Relaxed structures: Pm-3m HoTl(100) on Fm-3m LiF(100)

5 cells of HoTl(100) on 9 of LiF(100), with [02-1] along [011]; the film is strained by +0.9% and +0.9% in the plane and −1.5% along its normal. The learned potential PET-MAD placed the film on the substrate, for up to three pairs of terminations. DFT then relaxed up to 6 Å on each side of the interface, with the rest of the substrate held and the rest of the film rigid, and the same atoms of each slab alone.

The interface (81 F, 20 Ho, 81 Li and 20 Tl atoms), relaxed in r2SCAN+rVV10:
202
Lattice="8.4139 0 0 0 8.4139 0 0 0 44.8" pbc="T T F"
F 1.407 1.402 6.614
F 4.212 1.402 6.614
F 7.016 1.402 6.614
F 1.407 4.207 6.614
F 4.212 4.207 6.614
F 7.016 4.207 6.614
F 1.407 7.011 6.614
F 4.212 7.011 6.614
F 7.016 7.011 6.614
Li 0.002 2.803 6.697
Li 2.806 2.803 6.697
Li 5.611 2.803 6.697
Li 0.002 5.607 6.697
Li 2.806 5.607 6.697
Li 5.611 5.607 6.697
Li 0.002 8.412 6.697
Li 2.806 8.412 6.697
Li 5.611 8.412 6.697
F 0.003 -0.001 8.641
F 2.807 -0.001 8.641
F 5.612 -0.001 8.641
Li 1.407 1.404 8.63
Li 4.211 1.404 8.63
Li 7.016 1.404 8.63
F 0.003 2.804 8.641
F 2.807 2.804 8.641
F 5.612 2.804 8.641
Li 1.407 4.209 8.63
Li 4.211 4.209 8.63
Li 7.016 4.209 8.63
F 0.003 5.609 8.641
F 2.807 5.609 8.641
F 5.612 5.609 8.641
Li 1.407 7.013 8.63
Li 4.211 7.013 8.63
Li 7.016 7.013 8.63
Li 0 0 10.63
Li 2.805 0 10.63
Li 5.609 0 10.63
F 1.402 1.402 10.63
F 4.207 1.402 10.63
F 7.012 1.402 10.63
Li 0 2.805 10.63
Li 2.805 2.805 10.63
Li 5.609 2.805 10.63
F 1.402 4.207 10.63
F 4.207 4.207 10.63
F 7.012 4.207 10.63
Li 0 5.609 10.63
Li 2.805 5.609 10.63
Li 5.609 5.609 10.63
F 1.402 7.012 10.63
F 4.207 7.012 10.63
F 7.012 7.012 10.63
F 0 0 12.613
F 2.805 0 12.613
F 5.609 0 12.613
Li 1.402 1.402 12.613
Li 4.207 1.402 12.613
Li 7.012 1.402 12.613
F 0 2.805 12.613
F 2.805 2.805 12.613
F 5.609 2.805 12.613
Li 1.402 4.207 12.613
Li 4.207 4.207 12.613
Li 7.012 4.207 12.613
F 0 5.609 12.613
F 2.805 5.609 12.613
F 5.609 5.609 12.613
Li 1.402 7.012 12.613
Li 4.207 7.012 12.613
Li 7.012 7.012 12.613
Li 0 0 14.596
Li 2.805 0 14.596
Li 5.609 0 14.596
F 1.402 1.402 14.596
F 4.207 1.402 14.596
F 7.012 1.402 14.596
Li 0 2.805 14.596
Li 2.805 2.805 14.596
Li 5.609 2.805 14.596
F 1.402 4.207 14.596
F 4.207 4.207 14.596
F 7.012 4.207 14.596
Li 0 5.609 14.596
Li 2.805 5.609 14.596
Li 5.609 5.609 14.596
F 1.402 7.012 14.596
F 4.207 7.012 14.596
F 7.012 7.012 14.596
F 0 0 16.579
F 2.805 0 16.579
F 5.609 0 16.579
Li 1.402 1.402 16.579
Li 4.207 1.402 16.579
Li 7.012 1.402 16.579
F 0 2.805 16.579
F 2.805 2.805 16.579
F 5.609 2.805 16.579
Li 1.402 4.207 16.579
Li 4.207 4.207 16.579
Li 7.012 4.207 16.579
F 0 5.609 16.579
F 2.805 5.609 16.579
F 5.609 5.609 16.579
Li 1.402 7.012 16.579
Li 4.207 7.012 16.579
Li 7.012 7.012 16.579
Li 0.007 0.006 18.564
Li 5.62 0.01 18.564
F 1.412 1.386 18.556
F 4.219 1.391 18.556
F 7.016 1.397 18.579
Li 2.812 2.823 18.563
Li 5.629 2.819 18.577
Li 8.413 2.811 18.573
F 1.412 4.201 18.556
F 4.22 4.209 18.572
F 7.011 4.207 18.566
Li 0.018 5.6 18.565
Li 2.812 5.61 18.584
Li 5.604 5.609 18.584
F 1.413 7.03 18.571
F 4.215 7.035 18.588
F 7.012 7.035 18.557
Li 2.809 8.4 18.561
Li 4.208 1.427 20.45
Li 1.429 1.43 20.469
F 2.833 2.748 20.529
F 0.038 2.775 20.535
F 2.817 5.616 20.529
F 8.404 5.634 20.493
Li 7.033 7.005 20.463
Li 7.052 1.421 20.613
F 5.597 2.792 20.584
Li 1.403 4.164 20.581
Li 4.194 4.194 20.595
Li 7.064 4.257 20.574
F 5.642 5.667 20.571
Li 1.367 6.972 20.574
Li 4.242 7.025 20.609
F 0.017 8.408 20.624
F 5.622 0.036 20.654
F 2.814 0.061 20.67
F 7.125 1.433 22.51
Li 5.721 2.953 22.521
F 1.438 4.101 22.459
F 4.206 4.248 22.517
F 7.038 4.308 22.457
Li 2.777 5.552 22.45
F 1.346 6.919 22.477
F 4.229 7.051 22.53
Li 2.745 8.145 22.638
Li 5.628 0.114 22.748
Li 5.572 5.599 22.694
Li 0.004 8.391 22.681
Li 8.33 2.913 22.786
Li 0.144 5.479 22.928
Li 2.849 3.011 23.173
F 6.944 7.147 23.308
F 1.625 1.068 23.364
F 4.593 1.722 23.449
Ho 1.635 0.775 25.622
Ho 5.104 2.099 25.644
Ho 6.802 7.108 25.597
Ho 3.319 5.608 25.935
Ho 0.035 3.958 26.174
Tl 4.22 8.137 27.424
Tl 7.539 1.261 27.46
Tl 2.697 3.039 27.537
Tl 5.812 4.716 27.521
Tl 0.856 6.65 27.489
Ho 1.709 0.612 29.399
Ho 5.139 2.203 29.417
Ho 0.039 3.924 29.417
Ho 3.33 5.636 29.426
Ho 6.716 7.227 29.372
Tl 7.595 1.395 31.262
Tl 2.546 3.078 31.262
Tl 5.912 4.761 31.262
Tl 0.863 6.444 31.262
Tl 4.229 8.126 31.262
Ho 1.705 0.554 33.1
Ho 5.07 2.237 33.1
Ho 0.022 3.919 33.1
Ho 3.388 5.602 33.1
Ho 6.753 7.285 33.1
Tl 7.599 1.399 35.017
Tl 2.551 3.082 35.017
Tl 5.917 4.765 35.017
Tl 0.868 6.448 35.017
Tl 4.234 8.131 35.017
Ho 1.706 0.552 36.848
Ho 5.071 2.235 36.848
Ho 0.023 3.917 36.848
Ho 3.389 5.6 36.848
Ho 6.754 7.283 36.848
Tl 7.597 1.389 38.553
Tl 2.549 3.072 38.553
Tl 5.915 4.755 38.553
Tl 0.866 6.438 38.553
Tl 4.232 8.12 38.553

The strained slab of Pm-3m HoTl(100) alone (20 Ho and 20 Tl atoms), relaxed in r2SCAN+rVV10:
40
Lattice="8.4139 0 0 0 8.4139 0 0 0 25.92" pbc="T T F"
Ho 1.986 0.694 6.685
Ho 5.349 2.377 6.685
Ho 0.301 4.06 6.685
Ho 3.668 5.743 6.685
Ho 7.033 7.424 6.685
Tl 7.874 1.535 8.33
Tl 2.826 3.219 8.331
Tl 6.191 4.901 8.332
Tl 1.144 6.584 8.331
Tl 4.509 8.267 8.332
Ho 1.984 0.695 10.28
Ho 5.35 2.377 10.28
Ho 0.301 4.059 10.28
Ho 3.667 5.743 10.281
Ho 7.034 7.426 10.281
Tl 7.875 1.536 12.107
Tl 2.826 3.219 12.107
Tl 6.192 4.902 12.107
Tl 1.143 6.585 12.107
Tl 4.509 8.267 12.107
Ho 1.985 0.695 13.945
Ho 5.35 2.378 13.945
Ho 0.302 4.06 13.945
Ho 3.668 5.743 13.945
Ho 7.033 7.426 13.945
Tl 7.879 1.541 15.861
Tl 2.831 3.223 15.861
Tl 6.197 4.906 15.861
Tl 1.148 6.589 15.861
Tl 4.514 8.272 15.861
Ho 1.986 0.693 17.692
Ho 5.351 2.376 17.692
Ho 0.303 4.058 17.692
Ho 3.669 5.741 17.692
Ho 7.034 7.424 17.692
Tl 7.877 1.53 19.398
Tl 2.829 3.213 19.398
Tl 6.195 4.896 19.398
Tl 1.146 6.579 19.398
Tl 4.512 8.261 19.398

The interface (81 F, 20 Ho, 81 Li and 20 Tl atoms), relaxed in r2SCAN+rVV10:
202
Lattice="8.4139 0 0 0 8.4139 0 0 0 44.8" pbc="T T F"
F 1.407 1.402 6.506
F 4.212 1.402 6.506
F 7.016 1.402 6.506
F 1.407 4.207 6.506
F 4.212 4.207 6.506
F 7.016 4.207 6.506
F 1.407 7.011 6.506
F 4.212 7.011 6.506
F 7.016 7.011 6.506
Li 0.002 2.803 6.588
Li 2.806 2.803 6.588
Li 5.611 2.803 6.588
Li 0.002 5.607 6.588
Li 2.806 5.607 6.588
Li 5.611 5.607 6.588
Li 0.002 8.412 6.588
Li 2.806 8.412 6.588
Li 5.611 8.412 6.588
F 0.003 -0.001 8.532
F 2.807 -0.001 8.532
F 5.612 -0.001 8.532
Li 1.407 1.404 8.521
Li 4.211 1.404 8.521
Li 7.016 1.404 8.521
F 0.003 2.804 8.532
F 2.807 2.804 8.532
F 5.612 2.804 8.532
Li 1.407 4.209 8.521
Li 4.211 4.209 8.521
Li 7.016 4.209 8.521
F 0.003 5.609 8.532
F 2.807 5.609 8.532
F 5.612 5.609 8.532
Li 1.407 7.013 8.521
Li 4.211 7.013 8.521
Li 7.016 7.013 8.521
Li 0 0 10.521
Li 2.805 0 10.521
Li 5.609 0 10.521
F 1.402 1.402 10.521
F 4.207 1.402 10.521
F 7.012 1.402 10.521
Li 0 2.805 10.521
Li 2.805 2.805 10.521
Li 5.609 2.805 10.521
F 1.402 4.207 10.521
F 4.207 4.207 10.521
F 7.012 4.207 10.521
Li 0 5.609 10.521
Li 2.805 5.609 10.521
Li 5.609 5.609 10.521
F 1.402 7.012 10.521
F 4.207 7.012 10.521
F 7.012 7.012 10.521
F 0 0 12.505
F 2.805 0 12.505
F 5.609 0 12.505
Li 1.402 1.402 12.505
Li 4.207 1.402 12.505
Li 7.012 1.402 12.505
F 0 2.805 12.505
F 2.805 2.805 12.505
F 5.609 2.805 12.505
Li 1.402 4.207 12.505
Li 4.207 4.207 12.505
Li 7.012 4.207 12.505
F 0 5.609 12.505
F 2.805 5.609 12.505
F 5.609 5.609 12.505
Li 1.402 7.012 12.505
Li 4.207 7.012 12.505
Li 7.012 7.012 12.505
Li 0 0 14.488
Li 2.805 0 14.488
Li 5.609 0 14.488
F 1.402 1.402 14.488
F 4.207 1.402 14.488
F 7.012 1.402 14.488
Li 0 2.805 14.488
Li 2.805 2.805 14.488
Li 5.609 2.805 14.488
F 1.402 4.207 14.488
F 4.207 4.207 14.488
F 7.012 4.207 14.488
Li 0 5.609 14.488
Li 2.805 5.609 14.488
Li 5.609 5.609 14.488
F 1.402 7.012 14.488
F 4.207 7.012 14.488
F 7.012 7.012 14.488
F 0 0 16.471
F 2.805 0 16.471
F 5.609 0 16.471
Li 1.402 1.402 16.471
Li 4.207 1.402 16.471
Li 7.012 1.402 16.471
F 0 2.805 16.471
F 2.805 2.805 16.471
F 5.609 2.805 16.471
Li 1.402 4.207 16.471
Li 4.207 4.207 16.471
Li 7.012 4.207 16.471
F 0 5.609 16.471
F 2.805 5.609 16.471
F 5.609 5.609 16.471
Li 1.402 7.012 16.471
Li 4.207 7.012 16.471
Li 7.012 7.012 16.471
Li 0 0 18.456
Li 5.607 0.001 18.458
F 1.404 1.403 18.459
F 4.207 1.401 18.46
F 7.013 1.402 18.459
Li 2.805 2.803 18.456
Li 5.611 2.805 18.46
Li 8.413 2.804 18.457
F 1.402 4.207 18.459
F 4.207 4.208 18.459
F 7.013 4.208 18.459
Li 2.805 5.608 18.457
Li 5.611 5.609 18.457
Li 8.413 5.611 18.458
F 1.403 7.012 18.459
F 4.208 7.01 18.46
F 7.012 7.013 18.459
Li 2.805 8.411 18.459
F 0.004 0.002 20.448
F 5.611 2.805 20.436
F 2.802 5.606 20.448
F 8.412 5.613 20.448
F 2.808 8.411 20.448
Li 1.409 1.407 20.453
Li 4.204 1.4 20.46
Li 7.016 1.399 20.459
F 0.005 2.804 20.451
F 2.801 2.805 20.452
Li 1.397 4.202 20.453
Li 4.203 4.21 20.456
Li 7.014 4.212 20.458
F 5.611 5.614 20.451
Li 1.402 7.012 20.457
Li 4.211 7.006 20.457
Li 7.007 7.017 20.453
F 5.61 8.41 20.451
Li 0.02 0.009 22.415
Li 5.602 0.017 22.431
F 4.212 1.402 22.446
F 7.015 1.407 22.444
Li 2.822 2.81 22.434
Li 5.614 2.806 22.369
Li 8.399 2.799 22.432
F 4.206 4.204 22.449
F 7.01 4.211 22.446
Li 2.78 5.6 22.41
Li 5.612 5.595 22.435
Li 8.406 5.629 22.412
F 1.403 7.012 22.443
Li 2.814 8.391 22.413
F 1.417 1.4 22.484
F 1.389 4.209 22.479
F 4.205 6.998 22.477
F 7.013 7.027 22.485
Tl 2.165 1.144 25.502
Tl 0.501 4.436 25.509
Tl 3.89 6.138 25.517
Tl 7.181 7.797 25.495
Tl 5.507 2.796 25.551
Ho 1.33 6.998 27.134
Ho 4.676 0.257 27.191
Ho 8.041 1.918 27.176
Ho 3 3.641 27.22
Ho 6.397 5.296 27.211
Tl 2.153 1.096 29.047
Tl 7.222 7.827 29.047
Tl 5.532 2.778 29.055
Tl 0.49 4.469 29.051
Tl 3.847 6.162 29.051
Ho 4.689 0.259 30.938
Ho 8.055 1.942 30.938
Ho 3.006 3.624 30.938
Ho 6.372 5.307 30.938
Ho 1.323 6.99 30.938
Tl 2.165 1.1 32.776
Tl 5.53 2.783 32.776
Tl 0.482 4.466 32.776
Tl 3.848 6.149 32.776
Tl 7.213 7.831 32.776
Ho 4.689 0.254 34.641
Ho 8.054 1.937 34.641
Ho 3.006 3.62 34.641
Ho 6.372 5.303 34.641
Ho 1.323 6.986 34.641
Tl 2.165 1.096 36.634
Tl 5.53 2.779 36.634
Tl 0.482 4.462 36.634
Tl 3.847 6.145 36.634
Tl 7.213 7.827 36.634
Ho 4.687 0.247 38.348
Ho 8.052 1.93 38.348
Ho 3.004 3.613 38.348
Ho 6.369 5.296 38.348
Ho 1.321 6.979 38.348

The strained slab of Pm-3m HoTl(100) alone (20 Ho and 20 Tl atoms), relaxed in r2SCAN+rVV10:
40
Lattice="8.4139 0 0 0 8.4139 0 0 0 25.92" pbc="T T F"
Tl 2.152 1.106 6.568
Tl 5.535 2.782 6.565
Tl 0.483 4.456 6.568
Tl 3.844 6.146 6.559
Tl 7.213 7.841 6.564
Ho 4.681 0.261 8.234
Ho 3.01 3.624 8.242
Ho 6.371 5.312 8.233
Ho 1.32 6.988 8.237
Ho 8.049 1.944 8.252
Tl 2.162 1.101 10.113
Tl 5.527 2.786 10.113
Tl 0.481 4.47 10.113
Tl 3.846 6.152 10.111
Tl 7.208 7.832 10.112
Ho 4.686 0.262 11.994
Ho 8.051 1.945 11.994
Ho 3.003 3.628 11.994
Ho 6.369 5.311 11.994
Ho 1.32 6.994 11.994
Tl 2.162 1.104 13.832
Tl 5.527 2.787 13.832
Tl 0.479 4.469 13.832
Tl 3.844 6.152 13.832
Tl 7.21 7.835 13.832
Ho 4.686 0.258 15.697
Ho 8.051 1.941 15.697
Ho 3.003 3.623 15.697
Ho 6.368 5.306 15.697
Ho 1.32 6.989 15.697
Tl 2.161 1.1 17.69
Tl 5.527 2.783 17.69
Tl 0.478 4.465 17.69
Tl 3.844 6.148 17.69
Tl 7.21 7.831 17.69
Ho 4.683 0.251 19.403
Ho 8.049 1.934 19.403
Ho 3.001 3.617 19.403
Ho 6.366 5.3 19.403
Ho 1.318 6.982 19.403
